Relaxed structures: Pd(001) on NaTaO3(010) (orthorhombic perovskite structure)

The metal film is strained to fit the substrate, and the learned potential PET-MAD placed it. DFT then relaxed the substrate's upper half and the film's two nearest planes, with the rest of the film rigid.

The substrate's slab alone (32 Na, 96 O and 32 Ta atoms), relaxed in r2SCAN+rVV10:
160
Lattice="5.4348 0 0 0 22.0152 0 0 0 34.4821" pbc="T T F"
Na 3.951 3.98 5.5
Na 3.951 9.484 5.5
Na 3.951 14.988 5.5
Na 3.951 20.492 5.5
O 0.294 2.871 5.948
O 2.192 5.152 5.887
O 0.294 8.375 5.948
O 2.192 10.656 5.887
O 0.294 13.879 5.948
O 2.192 16.16 5.887
O 0.294 19.383 5.948
O 2.192 21.663 5.887
Na 3.817 1.205 6.636
Na 3.817 6.709 6.636
Na 3.817 12.213 6.636
Na 3.817 17.716 6.636
Ta 1.242 4.029 6.962
Ta 1.242 9.533 6.962
Ta 1.242 15.036 6.962
Ta 1.242 20.54 6.962
O 2.85 2.97 7.484
O 5.234 5.275 7.498
O 2.85 8.474 7.484
O 5.234 10.779 7.498
O 2.85 13.977 7.484
O 5.234 16.283 7.498
O 2.85 19.481 7.484
O 5.234 21.787 7.498
O 1.143 3.884 9.1
O 1.143 9.388 9.1
O 1.143 14.891 9.1
O 1.143 20.395 9.1
O 1.625 1.133 9.267
O 1.625 6.637 9.267
O 1.625 12.141 9.267
O 1.625 17.645 9.267
Ta 0.058 0.085 9.435
Ta 0.058 5.589 9.435
Ta 0.058 11.093 9.435
Ta 0.058 16.596 9.435
Ta 2.795 2.81 9.454
Ta 2.795 8.314 9.454
Ta 2.795 13.818 9.454
Ta 2.795 19.322 9.454
O 4.304 1.579 9.598
O 4.304 7.083 9.598
O 4.304 12.587 9.598
O 4.304 18.091 9.598
O 3.91 4.309 9.819
O 3.91 9.813 9.819
O 3.91 15.317 9.819
O 3.91 20.821 9.819
Na 2.743 0.162 11.366
O 2.32 2.685 11.369
Na 5.417 2.945 11.358
O 0.402 5.394 11.372
Na 2.743 5.666 11.366
O 2.32 8.188 11.369
Na 5.417 8.448 11.358
O 0.402 10.897 11.372
Na 2.743 11.17 11.366
O 2.32 13.692 11.369
Na 5.417 13.952 11.358
O 0.402 16.401 11.372
Na 2.743 16.674 11.366
O 2.32 19.196 11.369
Na 5.417 19.456 11.358
O 0.402 21.905 11.372
O 4.294 1.59 13.015
O 3.858 4.342 13.015
O 4.294 7.094 13.015
O 3.858 9.846 13.015
O 4.294 12.598 13.015
O 3.858 15.35 13.015
O 4.294 18.102 13.015
O 3.858 20.854 13.015
Ta 0 0 13.304
Ta 2.717 2.752 13.304
Ta 0 5.504 13.304
Ta 2.717 8.256 13.304
Ta 0 11.008 13.304
Ta 2.717 13.759 13.304
Ta 0 16.511 13.304
Ta 2.717 19.263 13.304
O 1.579 1.159 13.618
O 1.137 3.908 13.576
O 1.579 6.664 13.618
O 1.138 9.412 13.578
O 1.579 12.167 13.619
O 1.137 14.916 13.576
O 1.579 17.671 13.618
O 1.138 20.42 13.579
O 5.034 0.059 15.239
Na 0.024 2.594 15.24
O 3.119 2.871 15.238
O 5.035 5.563 15.239
Na 0.024 8.098 15.238
O 3.119 8.374 15.237
O 5.033 11.065 15.238
Na 0.025 13.601 15.239
O 3.119 13.881 15.237
O 5.035 16.57 15.239
Na 0.024 19.105 15.24
O 3.119 19.381 15.237
Na 2.7 5.314 15.253
Na 2.701 10.815 15.252
Na 2.7 16.321 15.253
Na 2.701 21.824 15.253
O 1.192 3.95 16.783
O 1.194 9.454 16.783
O 1.19 14.956 16.784
O 1.195 20.463 16.783
O 1.58 1.177 17.005
O 1.581 6.68 17.008
O 1.581 12.183 16.998
O 1.579 17.687 17.009
Ta 2.766 2.672 17.172
Ta 0.075 5.451 17.155
Ta 2.767 8.176 17.173
Ta 0.076 10.954 17.154
Ta 2.767 13.678 17.171
Ta 0.074 16.457 17.156
Ta 2.766 19.183 17.172
Ta 0.075 21.962 17.154
O 4.329 1.611 17.339
O 4.33 7.115 17.337
O 4.332 12.619 17.336
O 4.329 18.122 17.338
O 3.865 4.366 17.513
O 3.867 9.869 17.513
O 3.863 15.374 17.514
O 3.868 20.875 17.513
O 2.504 2.985 19.113
O 0.151 5.27 19.123
O 2.509 8.487 19.113
O 0.154 10.775 19.121
O 2.506 13.986 19.111
O 0.148 16.277 19.125
O 2.507 19.495 19.112
O 0.154 21.781 19.124
Ta 3.98 4.209 19.64
Ta 3.987 9.708 19.641
Ta 3.977 15.213 19.641
Ta 3.984 20.716 19.641
Na 1.203 1.456 19.998
Na 1.215 6.956 19.996
Na 1.192 12.47 20.005
Na 1.208 17.967 19.993
O 4.918 3.062 20.697
O 3.029 5.366 20.655
O 4.928 8.559 20.692
O 3.041 10.862 20.663
O 4.916 14.068 20.699
O 3.026 16.37 20.657
O 4.922 19.566 20.692
O 3.034 21.87 20.661
Na 1.279 4.178 21.024
Na 1.288 9.678 21.044
Na 1.278 20.693 21.025
Na 1.267 15.203 21.056

The substrate's slab alone (32 Na, 96 O and 32 Ta atoms), relaxed in r2SCAN+rVV10:
160
Lattice="5.4348 0 0 0 22.0152 0 0 0 34.4821" pbc="T T F"
Na 3.951 3.98 5.5
Na 3.951 9.484 5.5
Na 3.951 14.988 5.5
Na 3.951 20.492 5.5
O 0.294 2.871 5.948
O 2.192 5.152 5.887
O 0.294 8.375 5.948
O 2.192 10.656 5.887
O 0.294 13.879 5.948
O 2.192 16.16 5.887
O 0.294 19.383 5.948
O 2.192 21.663 5.887
Na 3.817 1.205 6.636
Na 3.817 6.709 6.636
Na 3.817 12.213 6.636
Na 3.817 17.716 6.636
Ta 1.242 4.029 6.962
Ta 1.242 9.533 6.962
Ta 1.242 15.036 6.962
Ta 1.242 20.54 6.962
O 2.85 2.97 7.484
O 5.234 5.275 7.498
O 2.85 8.474 7.484
O 5.234 10.779 7.498
O 2.85 13.977 7.484
O 5.234 16.283 7.498
O 2.85 19.481 7.484
O 5.234 21.787 7.498
O 1.143 3.884 9.1
O 1.143 9.388 9.1
O 1.143 14.891 9.1
O 1.143 20.395 9.1
O 1.625 1.133 9.267
O 1.625 6.637 9.267
O 1.625 12.141 9.267
O 1.625 17.645 9.267
Ta 0.058 0.085 9.435
Ta 0.058 5.589 9.435
Ta 0.058 11.093 9.435
Ta 0.058 16.596 9.435
Ta 2.795 2.81 9.454
Ta 2.795 8.314 9.454
Ta 2.795 13.818 9.454
Ta 2.795 19.322 9.454
O 4.304 1.579 9.598
O 4.304 7.083 9.598
O 4.304 12.587 9.598
O 4.304 18.091 9.598
O 3.91 4.309 9.819
O 3.91 9.813 9.819
O 3.91 15.317 9.819
O 3.91 20.821 9.819
Na 2.743 0.162 11.366
O 2.32 2.685 11.369
Na 5.417 2.945 11.358
O 0.402 5.394 11.372
Na 2.743 5.666 11.366
O 2.32 8.188 11.369
Na 5.417 8.448 11.358
O 0.402 10.897 11.372
Na 2.743 11.17 11.366
O 2.32 13.692 11.369
Na 5.417 13.952 11.358
O 0.402 16.401 11.372
Na 2.743 16.674 11.366
O 2.32 19.196 11.369
Na 5.417 19.456 11.358
O 0.402 21.905 11.372
O 4.294 1.59 13.015
O 3.858 4.342 13.015
O 4.294 7.094 13.015
O 3.858 9.846 13.015
O 4.294 12.598 13.015
O 3.858 15.35 13.015
O 4.294 18.102 13.015
O 3.858 20.854 13.015
Ta 0 0 13.305
Ta 2.717 2.752 13.305
Ta 0 5.504 13.305
Ta 2.717 8.256 13.305
Ta 0 11.008 13.305
Ta 2.717 13.759 13.305
Ta 0 16.511 13.305
Ta 2.717 19.263 13.305
O 1.58 1.159 13.619
O 1.136 3.907 13.576
O 1.58 6.663 13.619
O 1.136 9.411 13.576
O 1.58 12.167 13.619
O 1.136 14.915 13.576
O 1.58 17.67 13.619
O 1.136 20.419 13.576
O 5.035 0.06 15.239
Na 0.026 2.592 15.24
O 3.117 2.873 15.237
O 5.035 5.564 15.239
Na 0.026 8.096 15.24
O 3.117 8.377 15.237
O 5.035 11.067 15.239
Na 0.026 13.6 15.24
O 3.117 13.881 15.237
O 5.035 16.571 15.239
Na 0.026 19.104 15.24
O 3.117 19.385 15.237
Na 2.701 5.311 15.255
Na 2.701 10.815 15.255
Na 2.701 16.319 15.255
Na 2.701 21.823 15.255
O 1.189 3.948 16.793
O 1.189 9.452 16.793
O 1.189 14.956 16.793
O 1.189 20.46 16.793
O 1.583 1.176 17.009
O 1.583 6.68 17.009
O 1.583 12.183 17.009
O 1.583 17.687 17.009
Ta 2.775 2.669 17.174
Ta 0.076 5.447 17.156
Ta 2.775 8.173 17.174
Ta 0.076 10.95 17.156
Ta 2.775 13.677 17.174
Ta 0.076 16.454 17.156
Ta 2.775 19.18 17.174
Ta 0.076 21.958 17.156
O 4.341 1.622 17.334
O 4.341 7.126 17.334
O 4.341 12.63 17.334
O 4.341 18.134 17.334
O 3.856 4.377 17.511
O 3.856 9.881 17.511
O 3.856 15.384 17.511
O 3.856 20.888 17.511
O 2.517 2.98 19.11
O 0.124 5.295 19.126
O 2.517 8.484 19.11
O 0.124 10.799 19.126
O 2.517 13.988 19.11
O 0.124 16.303 19.126
O 2.517 19.491 19.11
O 0.124 21.806 19.126
Ta 3.952 4.235 19.648
Ta 3.952 9.739 19.648
Ta 3.952 15.242 19.648
Ta 3.952 20.746 19.648
Na 1.088 1.558 19.97
Na 1.088 7.062 19.97
Na 1.088 12.566 19.97
Na 1.088 18.07 19.97
O 4.904 3.116 20.726
O 3 5.391 20.659
O 4.904 8.62 20.726
O 3 10.895 20.659
O 4.904 14.124 20.726
O 3 16.398 20.659
O 4.904 19.628 20.726
O 3 21.902 20.659
Na 1.223 4.291 21.133
Na 1.223 9.794 21.133
Na 1.223 15.298 21.133
Na 1.223 20.802 21.133

The strained film alone (64 Pd atoms), relaxed in r2SCAN+rVV10:
64
Lattice="5.4348 0 0 0 22.0152 0 0 0 34.4821" pbc="T T F"
Pd 1.085 2.697 23.057
Pd 3.803 2.697 23.057
Pd 0.745 5.449 23.057
Pd 3.463 5.449 23.057
Pd 0.406 8.2 23.057
Pd 3.123 8.2 23.057
Pd 0.066 10.952 23.057
Pd 2.783 10.952 23.057
Pd 2.444 13.704 23.057
Pd 5.161 13.704 23.057
Pd 2.104 16.456 23.057
Pd 4.821 16.456 23.057
Pd 1.764 19.208 23.057
Pd 4.482 19.208 23.057
Pd 1.425 21.96 23.057
Pd 4.142 21.96 23.057
Pd 2.614 1.321 25.018
Pd 5.331 1.321 25.018
Pd 2.274 4.073 25.018
Pd 4.992 4.073 25.018
Pd 1.935 6.825 25.018
Pd 4.652 6.825 25.018
Pd 1.595 9.577 25.018
Pd 4.312 9.577 25.018
Pd 1.255 12.329 25.018
Pd 3.973 12.329 25.018
Pd 0.916 15.081 25.018
Pd 3.633 15.081 25.018
Pd 0.576 17.833 25.018
Pd 3.293 17.833 25.018
Pd 0.236 20.585 25.018
Pd 2.954 20.585 25.018
Pd 1.086 2.698 26.971
Pd 3.804 2.698 26.971
Pd 0.747 5.45 26.971
Pd 3.464 5.45 26.971
Pd 0.407 8.202 26.971
Pd 3.124 8.202 26.971
Pd 0.067 10.954 26.971
Pd 2.785 10.954 26.971
Pd 2.445 13.706 26.971
Pd 5.162 13.706 26.971
Pd 2.105 16.458 26.971
Pd 4.823 16.458 26.971
Pd 1.766 19.21 26.971
Pd 4.483 19.21 26.971
Pd 1.426 21.962 26.971
Pd 4.143 21.962 26.971
Pd 2.615 1.323 28.917
Pd 5.332 1.323 28.917
Pd 2.275 4.074 28.917
Pd 4.992 4.074 28.917
Pd 1.936 6.826 28.917
Pd 4.653 6.826 28.917
Pd 1.596 9.578 28.917
Pd 4.313 9.578 28.917
Pd 1.256 12.33 28.917
Pd 3.974 12.33 28.917
Pd 0.916 15.082 28.917
Pd 3.634 15.082 28.917
Pd 0.577 17.834 28.917
Pd 3.294 17.834 28.917
Pd 0.237 20.586 28.917
Pd 2.954 20.586 28.917
